Relaxed crystal structures

CoTa3S6 (P6322), relaxed in r2SCAN+rVV10:
{"group": "P6_322", "cell": {"a": 5.75, "c": 11.921}, "sites": [["Co", "2c", "1/3", "2/3", 0.25], ["Ta", "2a", 0, 0, 0], ["Ta", "4f", "1/3", "2/3", 0.5014], ["S", "12i", -0.0007, 0.3317, 0.1308]]}

FeTa3S6 (P6322), relaxed in r2SCAN+rVV10:
{"group": "P6_322", "cell": {"a": 5.748, "c": 12.2}, "sites": [["Fe", "2c", "1/3", "2/3", 0.25], ["Ta", "2a", 0, 0, 0], ["Ta", "4f", "1/3", "2/3", 0.5016], ["S", "12i", -0.0013, 0.3312, 0.3718]]}

FeTa3S6 (P6322), relaxed in rev-vdW-DF2:
{"group": "P6_322", "cell": {"a": 5.705, "c": 11.563}, "sites": [["Fe", "2c", "1/3", "2/3", 0.25], ["Ta", "2a", 0, 0, 0], ["Ta", "4f", "1/3", "2/3", 0.5039], ["S", "12i", 0.0032, 0.335, 0.3629]]}

FeTa4S8 (P63/mmc), relaxed in r2SCAN+rVV10:
{"group": "P6_3/mmc", "cell": {"a": 6.635, "c": 12.149}, "sites": [["Fe", "2a", 0, 0, 0], ["Ta", "2b", 0, 0, 0.25], ["Ta", "6h", 0.4936, 0.9872, 0.25], ["S", "4f", "1/3", "2/3", 0.1181], ["S", "12k", 0.168, 0.336, 0.6224]]}

MnTa4S8 (P63/mmc), relaxed in r2SCAN+rVV10:
{"group": "P6_3/mmc", "cell": {"a": 6.654, "c": 12.392}, "sites": [["Mn", "2a", 0, 0, 0], ["Ta", "2b", 0, 0, 0.25], ["Ta", "6h", 0.4935, 0.987, 0.25], ["S", "4f", "1/3", "2/3", 0.1206], ["S", "12k", 0.169, 0.338, 0.6254]]}

CrTa3S6 (P6322), relaxed in r2SCAN+rVV10:
{"group": "P6_322", "cell": {"a": 5.73, "c": 12.162}, "sites": [["Cr", "2c", "1/3", "2/3", 0.25], ["Ta", "2a", 0, 0, 0], ["Ta", "4f", "1/3", "2/3", 0.5029], ["S", "12i", 0.0004, 0.3323, 0.1295]]}

Ta3WS8 (Imm2), relaxed in r2SCAN+rVV10:
{"group": "Imm2", "cell": {"a": 3.291, "b": 24.381, "c": 5.705}, "sites": [["Ta", "2a", 0, 0, 0], ["Ta", "4d", 0, 0.2499, 0.0033], ["W", "2b", 0, 0.5, 0.008], ["S", "4d", 0, 0.0622, 0.3424], ["S", "4d", 0, 0.1858, 0.6714], ["S", "4d", 0, 0.3143, 0.6717], ["S", "4d", 0, 0.4365, 0.3342]]}

MnTa2S4 (P-3m1), relaxed in r2SCAN+rVV10:
{"group": "P-3m1", "cell": {"a": 3.339, "c": 12.429}, "sites": [["Mn", "1a", 0, 0, 0], ["Ta", "2c", 0, 0, 0.258], ["S", "2d", "1/3", "2/3", 0.1286], ["S", "2d", "1/3", "2/3", 0.3811]]}

MgTa2S4 (P-3m1), relaxed in r2SCAN+rVV10:
{"group": "P-3m1", "cell": {"a": 3.358, "c": 12.543}, "sites": [["Mg", "1a", 0, 0, 0], ["Ta", "2c", 0, 0, 0.2575], ["S", "2d", "1/3", "2/3", 0.1279], ["S", "2d", "1/3", "2/3", 0.3795]]}
